Relaxed structures: amorphous Co51Fe38P11

A learned potential made each cell by melting and quenching, and DFT then relaxed it at 0 K.

A cell of the glass, with its volume free (Co51Fe38P11), relaxed in r2SCAN:
100
Lattice="10.4535 0 0 0 10.4535 0 0 0 10.4535" pbc="T T T"
Co 10.42 3.996 0.18
P 7.122 5.942 0.436
Fe 3.435 2.358 0.511
Fe 2.221 8.844 0.494
Fe 8.079 0.929 0.649
Co 8.109 3.623 0.606
Co 1.68 6.251 0.58
P 4.568 8.393 0.728
Co 4.221 0.104 0.759
Fe 5.863 1.771 0.774
Fe 5.805 4.285 0.992
Co 9.658 5.893 1.071
Co 1.619 0.695 1.29
Co 9.969 1.948 1.519
Fe 3.525 4.861 1.529
Co 8.214 7.645 1.481
Co 1.644 3.374 1.587
Fe 6.638 9.61 1.643
Co 9.751 9.674 1.644
Co 5.617 6.88 1.934
Co 0.481 7.68 2.269
Fe 3.12 7.138 2.418
Co 7.58 5.308 2.485
P 4.738 3.005 2.558
Fe 7.413 2.709 2.719
Fe 9.615 4.054 2.678
Co 1.247 5.443 2.686
Co 4.332 9.274 2.753
Co 1.877 9.534 2.943
Fe 3.161 1.294 3.061
P 0.291 0.644 3.188
Co 5.658 0.957 3.163
Co 8.305 0.469 3.268
P 8.249 8.689 3.369
Co 5.075 5.199 3.512
Co 0.91 2.66 3.693
Fe 9.459 6.468 3.746
Co 2.96 3.843 3.792
Fe 6.919 6.884 4.099
Co 4.691 7.54 4.394
Fe 10.229 9.194 4.372
Fe 6.325 9.511 4.404
P 2.503 8.216 4.537
Fe 7.601 4.596 4.682
Co 0.595 4.985 4.75
Fe 5.324 3.19 4.798
P 9.361 3.16 4.878
Fe 2.842 6.009 4.931
Co 3.848 9.981 4.892
Co 7.377 1.957 5.048
Co 9.976 1.066 5.263
Co 3.036 1.875 5.543
P 5.307 1.002 5.592
Co 8.611 7.961 5.609
Fe 0.654 7.363 5.719
Co 1.57 9.974 5.756
Co 7.925 10.288 5.922
P 3.302 4.045 6.015
Fe 5.476 5.515 6.006
Fe 1.01 3.019 6.067
P 6.299 7.868 6.065
Co 9.611 4.867 6.573
Co 3.259 7.921 6.758
Co 7.256 3.76 6.851
Fe 7.727 6.238 6.985
Co 5.441 9.648 6.987
Fe 9.884 9.747 7.019
Fe 1.622 5.499 7.098
Fe 9.031 2.207 7.154
Fe 3.335 0.229 7.252
Co 6.646 1.254 7.345
Fe 5.087 3.107 7.253
Co 0.997 1.113 7.552
Co 9.958 7.483 7.725
Co 3.887 5.312 7.807
Co 7.598 8.659 7.855
Fe 5.315 7.275 7.994
Fe 2.768 2.714 8.065
Co 0.411 3.548 8.246
Fe 1.492 9.08 8.192
P 8.326 0.381 8.542
Co 8.676 4.341 8.753
Fe 6.329 5.149 8.766
Co 2.337 7.015 8.865
Co 4.686 1.292 8.976
Co 4.065 9.045 9.044
Fe 0.199 5.731 9.085
Fe 6.929 2.65 9.186
Fe 8.45 6.748 9.352
Co 2.544 0.425 9.511
Co 9.406 2.107 9.49
Co 6.33 10.27 9.516
Co 4.639 3.711 9.559
Fe 2.334 4.463 9.653
Co 0.079 10.374 9.827
Co 1.219 2.159 9.933
Fe 4.229 6.326 10.123
Co 6.353 7.857 10.058
Fe 8.453 9.117 10.057
Fe 0.088 7.909 10.277

A cell of the glass, with its volume free (Co51Fe38P11), relaxed in r2SCAN:
100
Lattice="10.4484 0 0 0 10.4484 0 0 0 10.4484" pbc="T T T"
Fe 7.57 7.845 0.161
Fe 3.114 4.707 0.283
Fe 1.675 7.115 0.266
Co 8.038 10.396 0.288
Co 5.459 5.629 0.516
Fe 1.371 2.873 0.635
Co 9.503 3.81 0.741
Co 9.391 6.336 0.826
Co 0.917 9.531 0.806
Co 10.131 1.124 1.022
Co 4.986 7.864 0.956
P 3.622 2.341 1.081
Co 6.181 1.552 1.544
Co 0.936 5.063 1.584
Fe 4.439 10.283 1.602
Fe 7.223 4.291 1.827
P 8.314 2.243 1.858
Co 9.179 8.98 1.943
Co 6.614 9.39 1.865
Co 3.289 6.278 1.999
Co 2.758 8.569 1.951
Co 4.821 3.909 2.236
Co 1.901 0.949 2.302
Co 7.327 6.911 2.329
Co 0.671 7.268 2.433
P 5.443 6.012 2.718
Fe 0.129 2.82 2.768
Co 2.468 3.681 2.885
Co 8.174 0.434 3.025
Co 9.234 5.222 3.024
Fe 3.99 1.657 3.204
Co 4.895 8.212 3.273
Fe 0.869 9.448 3.313
P 9.089 7.424 3.513
P 1.85 5.743 3.61
P 3.291 9.847 3.688
Co 5.707 0.161 3.814
Co 6.305 2.584 3.765
Fe 8.564 3.011 4.064
Fe 7.159 8.801 4.209
Fe 6.944 4.984 4.345
Co 4.05 5.396 4.251
Fe 10.424 1.027 4.472
Fe 2.877 7.595 4.612
P 3.852 3.243 4.681
Co 0.385 4.409 4.653
Co 9.476 9.28 4.742
Co 1.637 2.576 5.029
Fe 0.418 7.027 4.986
Co 5.792 6.939 5.055
Co 7.763 0.934 5.28
Fe 3.099 0.837 5.391
Co 8.887 4.918 5.673
Co 8.39 7.134 5.744
Fe 4.554 9.206 5.708
Fe 5.376 1.573 5.784
Fe 1.487 9.498 5.794
Fe 2.369 5.125 5.864
Fe 9.788 2.589 6.23
Co 7.298 3.176 6.191
Fe 5.216 4.302 6.159
P 8.013 9.505 6.402
Fe 9.916 0.249 6.835
Co 3.319 2.943 6.843
Fe 4.35 6.547 6.872
Co 2.116 7.44 6.944
Co 0.115 5.805 7.016
Fe 6.444 8.018 7.023
Fe 6.987 5.633 7.135
Fe 10.031 8.317 7.125
Fe 1.437 1.353 7.397
Co 1.032 3.706 7.352
Co 6.068 10.382 7.369
Co 3.608 0.456 7.741
Fe 8.015 1.486 7.798
Co 5.276 2.246 8.042
Co 4.17 8.654 7.975
Fe 9.004 4.08 8.05
Fe 2.465 5.345 8.338
P 6.823 3.691 8.367
Co 8.661 6.756 8.476
Fe 1.64 9.29 8.46
Fe 4.825 4.791 8.636
Co 8.031 9.237 8.584
P 0.672 7.041 8.712
Co 6.031 6.983 9.013
Co 10.387 2.44 9.115
Fe 2.958 2.864 9.103
Fe 10.009 0.131 9.253
P 6.451 0.833 9.452
Fe 0.446 4.877 9.634
Co 3.751 6.931 9.575
Co 5.707 9.27 9.742
Co 1.845 0.84 9.922
Co 4.365 1.001 9.989
Fe 7.645 5.171 9.961
Co 9.878 8.337 10.008
Fe 7.94 2.465 10.072
Co 3.222 9.301 10.166
Co 5.519 3.274 10.352

A cell of the glass, with its volume free (Co51Fe38P11), relaxed in r2SCAN:
100
Lattice="10.4529 0 0 0 10.4529 0 0 0 10.4529" pbc="T T T"
Fe 9.74 8.68 0.007
Fe 3.915 0.579 0.144
Fe 1.388 4.071 0.052
Co 0.314 6.571 0.053
Co 1.653 1.515 0.251
Co 4.46 8.613 0.435
Co 2.616 6.683 0.634
Fe 7.257 8.223 0.641
Co 8.211 0.305 0.754
Fe 9.55 4.654 0.76
Fe 5.134 6.442 0.872
Fe 7.74 2.822 0.985
Co 3.533 2.806 1.112
P 6.014 9.993 1.176
Co 5.449 4.057 1.274
Co 10.052 2.089 1.403
Fe 7.312 5.448 1.489
Fe 0.498 10.232 1.529
P 2.695 9.374 1.577
Co 5.807 1.646 1.769
Fe 9.129 6.803 1.994
Co 3.172 4.966 2.2
Co 0.91 5.559 2.186
P 9.117 9.095 2.158
Fe 0.889 7.951 2.326
Co 2.756 0.986 2.427
Fe 1.473 3.18 2.367
Fe 3.609 7.495 2.707
Co 4.637 9.765 2.792
Co 8.306 1.713 3.017
Fe 6.199 7.62 3.013
Fe 7.258 9.938 2.995
Co 9.232 4.183 3.083
P 0.724 1.153 3.228
Fe 6.785 3.563 3.208
Co 5.219 5.404 3.22
Fe 4.29 3.021 3.423
Fe 2.091 9.637 3.987
Co 7.663 5.738 4.084
Co 10.173 6.315 4.094
Fe 8.468 8.085 4.143
Co 9.854 10.115 4.058
Co 6.18 1.269 4.189
P 4.052 0.754 4.272
Co 1.126 4.389 4.307
Co 2.166 6.516 4.251
Fe 9.961 2.331 4.729
Fe 2.216 2.017 4.76
Co 4.713 6.792 4.91
Fe 5.796 9.412 5.019
P 8.196 0.677 5.057
Fe 3.293 4.407 5.295
Fe 7.612 3.051 5.367
Co 5.754 4.569 5.404
Fe 0.454 8.317 5.356
P 2.958 8.199 5.462
Co 9.42 4.607 5.586
Co 4.878 2.286 5.844
Co 6.842 7.35 5.816
Co 1.002 0.331 6.119
Co 9.112 6.843 6.195
Fe 0.897 5.907 6.349
Co 8.768 9.235 6.298
Fe 3.379 10.42 6.328
Co 0.822 3.345 6.375
Co 3.174 6.266 6.725
Co 6.973 0.85 6.87
Co 4.647 8.273 6.888
Co 2.767 2.278 7.004
Co 9.457 0.939 7.238
Fe 7.716 5.338 7.248
Co 5.485 5.993 7.215
P 6.648 9.151 7.241
Fe 8.963 3.135 7.395
Co 2.048 8.45 7.475
Fe 6.431 3.243 7.572
Co 4.314 4.061 7.718
P 0.192 9.664 8.031
Co 4.746 1.264 8.053
Co 2.096 4.502 8.092
Fe 10.077 7.524 8.173
Co 2.136 0.411 8.531
Co 0.842 2.431 8.467
Fe 10.165 5.002 8.523
P 1.652 6.574 8.726
Co 3.99 9.464 8.713
Co 8.243 9.4 8.796
Co 3.834 6.938 8.98
Fe 6.077 7.736 9.042
Fe 7.804 1.585 9.081
Co 3.129 2.57 9.261
Co 5.966 5.318 9.391
Fe 6.133 10.346 9.438
Co 7.852 4.131 9.462
Co 10.113 0.617 9.673
Fe 5.503 2.672 9.83
P 9.665 2.829 9.804
Fe 8.336 6.523 9.78
Co 1.726 8.883 10
Fe 3.733 4.743 10.076

A cell of the glass, with its volume free (Co51Fe38P11), relaxed in r2SCAN:
100
Lattice="10.4476 0 0 0 10.4476 0 0 0 10.4476" pbc="T T T"
Co 2.859 9.783 0.007
Fe 10.236 2.106 0.321
Co 5.588 3.266 0.432
Co 4.55 5.451 0.361
Co 6.414 7.153 0.386
Fe 6.466 0.771 0.495
Fe 3.617 7.573 0.463
Fe 1.893 5.366 0.611
Fe 9.4 7.689 0.785
Fe 7.466 4.843 0.966
Co 4.013 1.347 1.156
Co 8.001 2.506 1.158
Co 9.987 4.433 1.163
P 5.009 9.525 1.168
Fe 9.151 0.046 1.386
Co 1.73 2.932 1.659
Fe 1.462 8.345 1.733
Co 7.237 9.154 1.75
Fe 1.281 0.464 1.792
P 3.842 3.733 1.812
P 0.503 6.359 2.116
P 7.455 7.022 2.323
Fe 5.604 5.213 2.517
Co 3.316 9.536 2.476
P 9.908 2.283 2.592
Fe 5.149 7.682 2.648
Fe 5.82 2.573 2.707
Fe 2.942 5.982 2.727
Co 9.882 8.678 2.912
Co 7.669 1.069 3.126
Co 5.583 0.015 3.158
Fe 8.091 3.865 3.181
Co 9.168 6.065 3.235
Co 3.324 1.316 3.293
Fe 0.751 4.364 3.424
Co 9.837 0.365 3.832
Co 1.266 1.945 3.939
Co 3.373 3.7 3.958
Fe 7.674 8.996 4.031
Fe 1.568 9.867 4.089
Co 3.144 7.87 4.151
Fe 0.846 7.297 4.321
Co 6.983 6.502 4.383
Co 4.545 6.015 4.571
Co 4.92 1.944 4.826
Fe 5.892 4.202 4.805
Co 9.614 2.726 4.915
Fe 4.069 10.004 4.916
Co 5.485 8.173 4.975
Fe 7.266 2.319 5.098
Co 2.291 5.633 5.166
P 9.019 6.969 5.295
Co 8.171 4.723 5.363
Fe 10.422 5.255 5.528
P 8.569 0.315 5.604
Fe 10.124 8.978 5.641
Fe 6.312 0.084 5.689
Co 1.492 3.373 5.71
Fe 2.781 1.403 5.783
Co 0.455 0.962 6.181
Co 2.293 9.091 6.191
Fe 3.929 4.146 6.331
Fe 7.668 8.471 6.449
Co 3.598 6.946 6.553
Fe 5.992 6.174 6.705
Co 5.449 2.174 7.036
Fe 9.911 3.543 7.227
Fe 7.023 3.942 7.176
Co 1.074 7.081 7.156
Co 5.242 8.604 7.165
P 4.367 0.152 7.341
Co 8.263 1.868 7.253
P 1.373 4.875 7.357
Co 8.551 5.959 7.391
Co 9.121 10.11 7.714
P 0.769 9.31 7.778
Fe 2.54 2.802 7.921
Co 2.312 0.333 8.089
Co 6.669 0.067 8.186
Co 3.08 8.359 8.408
Co 0.125 1.592 8.468
Co 4.756 4.055 8.535
Co 7.042 7.676 8.514
Fe 9.528 7.952 8.505
Fe 2.815 5.776 8.795
Co 4.875 6.799 8.815
Fe 6.727 2.453 9.101
Co 0.061 5.726 9.108
Co 4.463 1.448 9.236
Co 6.609 5.171 9.185
Fe 8.782 3.782 9.37
Co 0.961 3.683 9.516
Fe 5.249 9.171 9.469
Co 8.523 1.036 9.585
P 8.448 6.237 9.664
Fe 1.285 7.752 9.757
Co 8.042 9.239 9.935
Co 0.21 9.983 9.986
Fe 2.042 1.47 10.089
Co 3.241 3.486 10.155
